Relaxed structures: R-3m Pt3Te4(0001) on Fm-3m YSe(100)

6 cells of Pt3Te4(0001) on 5 of YSe(100), with [1-210] along [011]; the film is strained by +1.6% and −2.3% in the plane and +0.8% along its normal. The learned potential PET-MAD placed the film on the substrate, for up to three pairs of terminations. DFT then relaxed up to 6 Å on each side of the interface, with the rest of the substrate held and the rest of the film rigid, and the same atoms of each slab alone.

The interface (18 Pt, 25 Se, 24 Te and 25 Y atoms), relaxed in r2SCAN+rVV10:
92
Lattice="4.0599 0 0 0 20.2994 0 0 0 38.4" pbc="T T F"
Se 2.03 2.028 7.062
Se 2.03 6.088 7.062
Se 2.03 10.147 7.062
Se 2.03 14.207 7.062
Se 2.03 18.267 7.062
Y 0 4.057 7.459
Y 0 8.117 7.459
Y 0 12.177 7.459
Y 0 16.236 7.459
Y 0 20.296 7.459
Y 2.03 2.024 10.036
Y 2.03 6.083 10.036
Y 2.03 10.143 10.036
Y 2.03 14.203 10.036
Y 2.03 18.263 10.036
Se 4.059 4.055 10.182
Se 4.059 8.115 10.182
Se 4.059 12.175 10.182
Se 4.059 16.235 10.182
Se 4.059 20.295 10.182
Y 0 0 12.974
Se 2.03 2.03 12.974
Y 0 4.06 12.974
Se 2.03 6.09 12.974
Y 0 8.12 12.974
Se 2.03 10.15 12.974
Y 0 12.18 12.974
Se 2.03 14.21 12.974
Y 0 16.239 12.974
Se 2.03 18.269 12.974
Y 2.029 6.117 15.806
Se 4.059 8.113 15.845
Y 2.029 10.098 15.828
Y 2.029 14.231 15.824
Y 2.029 18.222 15.822
Y 2.029 2.027 15.895
Se 4.059 4.046 15.907
Se 4.059 12.164 15.907
Se 4.059 16.224 15.855
Se 4.059 -0.002 15.956
Se 2.029 6.018 18.619
Se 2.029 14.097 18.65
Y 4.059 8.106 18.698
Se 2.029 10.16 18.681
Y 4.059 16.154 18.722
Se 2.029 18.254 18.664
Se 2.029 2.049 18.806
Y 4.058 12.047 19.565
Y 4.058 20.256 19.612
Y 4.058 4.144 19.834
Te 4.059 8.79 21.725
Te 2.029 12.413 21.811
Te 4.058 15.791 21.784
Te 2.029 5.396 21.935
Te 2.029 19.282 21.936
Te 4.058 1.986 22.042
Pt 4.059 11.191 22.875
Pt 2.029 7.813 23.033
Pt 2.028 14.686 23.04
Pt 4.058 18.057 23.095
Pt 4.059 4.404 23.204
Pt 2.028 1.107 23.414
Pt 2.028 10.132 24.398
Pt 4.058 13.494 24.444
Pt 2.028 16.911 24.534
Pt 4.059 6.76 24.561
Pt 2.029 3.422 24.755
Pt 4.058 20.253 24.771
Te 4.058 9.097 25.683
Te 2.028 12.421 25.672
Te 4.058 15.773 25.73
Te 2.029 5.774 25.875
Te 2.028 19.136 25.924
Te 4.058 2.309 25.959
Te 2.027 1.195 28.534
Te 4.058 4.578 28.534
Te 2.027 7.961 28.534
Te 4.058 11.345 28.534
Te 2.027 14.728 28.534
Te 4.058 18.111 28.534
Pt 4.056 0.093 29.929
Pt 2.027 3.477 29.929
Pt 4.056 6.86 29.929
Pt 2.027 10.243 29.929
Pt 4.056 13.626 29.929
Pt 2.027 17.01 29.929
Te 4.059 2.378 31.343
Te 2.029 5.762 31.343
Te 4.059 9.145 31.343
Te 2.029 12.528 31.343
Te 4.059 15.911 31.343
Te 2.029 19.294 31.343

The strained slab of R-3m Pt3Te4(0001) alone (18 Pt and 24 Te atoms), relaxed in r2SCAN+rVV10:
42
Lattice="4.0599 0 0 0 20.2994 0 0 0 23.04" pbc="T T F"
Te 4.057 2.154 6.832
Te 2.027 5.537 6.832
Te 4.057 8.92 6.832
Te 2.027 12.304 6.832
Te 4.058 15.687 6.832
Te 2.027 19.07 6.832
Pt 2.027 1.073 8.047
Pt 4.057 4.457 8.047
Pt 2.027 7.84 8.047
Pt 4.057 11.223 8.047
Pt 2.028 14.606 8.047
Pt 4.057 17.99 8.047
Pt 2.028 3.362 9.518
Pt 4.058 6.745 9.518
Pt 2.028 10.129 9.518
Pt 4.058 13.512 9.518
Pt 2.028 16.895 9.518
Pt 4.058 20.279 9.518
Te 4.058 2.285 10.748
Te 2.028 5.668 10.748
Te 4.058 9.052 10.748
Te 2.028 12.435 10.748
Te 4.058 15.818 10.748
Te 2.028 19.201 10.748
Te 2.024 1.173 13.441
Te 4.054 4.557 13.441
Te 2.024 7.94 13.441
Te 4.054 11.323 13.441
Te 2.024 14.706 13.441
Te 4.054 18.09 13.441
Pt 4.053 0.072 14.836
Pt 2.023 3.455 14.836
Pt 4.053 6.839 14.836
Pt 2.023 10.222 14.836
Pt 4.053 13.605 14.836
Pt 2.023 16.988 14.836
Te 4.055 2.357 16.25
Te 2.025 5.74 16.25
Te 4.055 9.123 16.25
Te 2.025 12.507 16.25
Te 4.055 15.89 16.25
Te 2.025 19.273 16.25

The interface (18 Pt, 25 Se, 24 Te and 25 Y atoms), relaxed in r2SCAN+rVV10:
92
Lattice="4.0599 0 0 0 20.2994 0 0 0 38.4" pbc="T T F"
Se 2.03 2.028 7.103
Se 2.03 6.088 7.103
Se 2.03 10.147 7.103
Se 2.03 14.207 7.103
Se 2.03 18.267 7.103
Y 0 4.057 7.5
Y 0 8.117 7.5
Y 0 12.177 7.5
Y 0 16.236 7.5
Y 0 20.296 7.5
Y 2.03 2.024 10.077
Y 2.03 6.083 10.077
Y 2.03 10.143 10.077
Y 2.03 14.203 10.077
Y 2.03 18.263 10.077
Se 4.059 4.055 10.223
Se 4.059 8.115 10.223
Se 4.059 12.175 10.223
Se 4.059 16.235 10.223
Se 4.059 20.295 10.223
Y 0 0 13.014
Se 2.03 2.03 13.014
Y 0 4.06 13.014
Se 2.03 6.09 13.014
Y 0 8.12 13.014
Se 2.03 10.15 13.014
Y 0 12.18 13.014
Se 2.03 14.21 13.014
Y 0 16.239 13.014
Se 2.03 18.269 13.014
Se 0.002 0.001 15.942
Y 2.032 2.074 15.856
Se 0.002 4.065 15.89
Y 2.032 6.041 15.874
Y 2.032 10.186 15.87
Se 0.002 12.179 15.891
Y 2.032 14.173 15.868
Y 2.032 18.285 15.928
Se 0.002 8.115 15.974
Se 0.002 16.248 16.015
Se 2.034 2.003 18.667
Se 2.034 6.128 18.723
Se 2.033 10.081 18.7
Se 2.033 14.217 18.7
Y 0.004 4.066 18.755
Y 0.003 12.116 18.759
Se 2.034 18.34 18.82
Y 0.004 8.071 19.477
Y 0.004 16.26 19.488
Y 0.005 0.17 19.861
Te 0.006 4.772 21.802
Te 2.036 8.383 21.805
Te 0.006 11.764 21.834
Te 2.037 15.273 21.907
Te 2.037 1.38 21.984
Te 0.007 18.301 22
Pt 0.006 7.147 23.231
Pt 2.037 10.633 23.244
Pt 2.036 3.78 23.284
Pt 0.007 13.992 23.352
Pt 0.007 0.359 23.491
Pt 2.037 17.376 23.49
Te 2.037 6.079 24.648
Te 0.007 9.476 24.637
Te 0.007 2.747 24.747
Te 2.037 12.866 24.716
Te 0.007 16.214 24.851
Te 2.037 19.621 24.902
Te 2.037 1.634 27.351
Te 0.007 5.018 27.351
Te 2.037 8.401 27.351
Te 0.007 11.784 27.351
Te 2.037 15.167 27.351
Te 0.007 18.551 27.351
Pt 0.009 0.547 28.588
Pt 2.039 3.93 28.588
Pt 0.009 7.313 28.588
Pt 2.039 10.696 28.588
Pt 0.009 14.08 28.588
Pt 2.039 17.463 28.588
Pt 0.01 2.834 30.065
Pt 2.04 6.217 30.065
Pt 0.01 9.6 30.065
Pt 2.04 12.984 30.065
Pt 0.01 16.367 30.065
Pt 2.04 19.75 30.065
Te 2.04 1.749 31.282
Te 0.011 5.132 31.282
Te 2.04 8.515 31.282
Te 0.011 11.899 31.282
Te 2.04 15.282 31.282
Te 0.011 18.665 31.282

The strained slab of R-3m Pt3Te4(0001) alone (18 Pt and 24 Te atoms), relaxed in r2SCAN+rVV10:
42
Lattice="4.0599 0 0 0 20.2994 0 0 0 23.04" pbc="T T F"
Te 2.046 1.559 6.849
Te 0.016 4.942 6.849
Te 2.046 8.326 6.849
Te 0.016 11.709 6.848
Te 2.046 15.092 6.849
Te 0.016 18.476 6.849
Pt 0.016 0.461 8.248
Pt 2.046 3.845 8.248
Pt 0.016 7.228 8.248
Pt 2.046 10.611 8.248
Pt 0.016 13.994 8.248
Pt 2.046 17.378 8.248
Te 0.016 2.745 9.63
Te 2.046 6.129 9.631
Te 0.016 9.512 9.63
Te 2.046 12.895 9.631
Te 0.016 16.279 9.63
Te 2.046 19.662 9.631
Te 2.054 1.64 12.315
Te 0.024 5.023 12.315
Te 2.054 8.407 12.315
Te 0.024 11.79 12.315
Te 2.054 15.173 12.315
Te 0.024 18.556 12.315
Pt 0.026 0.552 13.552
Pt 2.056 3.936 13.552
Pt 0.026 7.319 13.552
Pt 2.056 10.702 13.552
Pt 0.026 14.085 13.552
Pt 2.056 17.469 13.552
Pt 0.028 2.84 15.029
Pt 2.058 6.223 15.029
Pt 0.028 9.606 15.029
Pt 2.058 12.989 15.029
Pt 0.028 16.373 15.029
Pt 2.058 19.756 15.029
Te 2.058 1.755 16.246
Te 0.028 5.138 16.246
Te 2.058 8.521 16.246
Te 0.028 11.904 16.246
Te 2.058 15.288 16.246
Te 0.028 18.671 16.246
